Relaxed surfaces of BaCuAuO4 (C2/m)

Miller indices refer to the conventional cell with roughly a = 6.8 Å, b = 5.7 Å, c = 6.7 Å, beta = 120.5°. A slab's termination, or an adsorbate's site, needn't be the most stable one. Unless it was free, the lattice is the bulk crystal's, which may come from another functional.

A (10-1) slab (4 Au, 4 Ba, 4 Cu and 16 O atoms), relaxed in r2SCAN+rVV10:
28
Lattice="5.6735 0 0 0 6.8056 0 0 0 25.9267" pbc="T T F"
O 1.286 2.286 8.073
O 4.388 2.286 8.073
Cu 0 3.443 8.608
Au 2.837 3.415 8.564
Ba 0 0.087 8.677
O 1.323 4.61 9.106
O 4.35 4.61 9.106
O 1.528 0.588 10.894
O 4.145 0.588 10.894
Au 0 1.693 11.548
Cu 2.837 1.69 11.533
Ba 2.837 5.076 11.453
O 1.537 2.793 12.18
O 4.136 2.793 12.18
O 1.299 5.665 13.746
O 4.374 5.665 13.746
Cu 0 6.768 14.394
Au 2.837 6.764 14.378
Ba 0 3.382 14.474
O 1.309 1.064 15.032
O 4.365 1.064 15.032
O 1.513 3.848 16.821
O 4.16 3.848 16.821
Ba 2.837 1.565 17.25
Cu 2.837 5.014 17.319
Au 0 5.043 17.363
O 1.551 6.172 17.854
O 4.123 6.172 17.854

A (100) slab (4 Au, 4 Ba, 4 Cu and 16 O atoms), relaxed in r2SCAN+rVV10:
28
Lattice="5.6735 0 0 0 6.7474 0 0 0 25.8372" pbc="T T F"
O 1.316 2.846 8.134
O 4.358 2.846 8.134
Cu 0 1.659 8.514
Au 2.837 1.644 8.579
Ba 2.837 4.975 8.612
O 1.284 0.435 8.975
O 4.389 0.435 8.975
O 1.544 4.523 10.928
O 4.129 4.523 10.928
Ba 0 0.008 11.412
Au 0 3.376 11.478
Cu 2.837 3.37 11.492
O 1.533 2.224 12.038
O 4.14 2.224 12.038
O 1.304 6.197 13.8
O 4.37 6.197 13.8
Cu 0 5.052 14.345
Ba 2.837 1.666 14.425
Au 2.837 5.046 14.36
O 1.293 3.899 14.909
O 4.381 3.899 14.909
O 1.552 1.24 16.862
O 4.121 1.24 16.862
Ba 0 3.446 17.225
Au 0 0.03 17.258
Cu 2.837 0.015 17.323
O 1.521 5.576 17.703
O 4.153 5.576 17.703
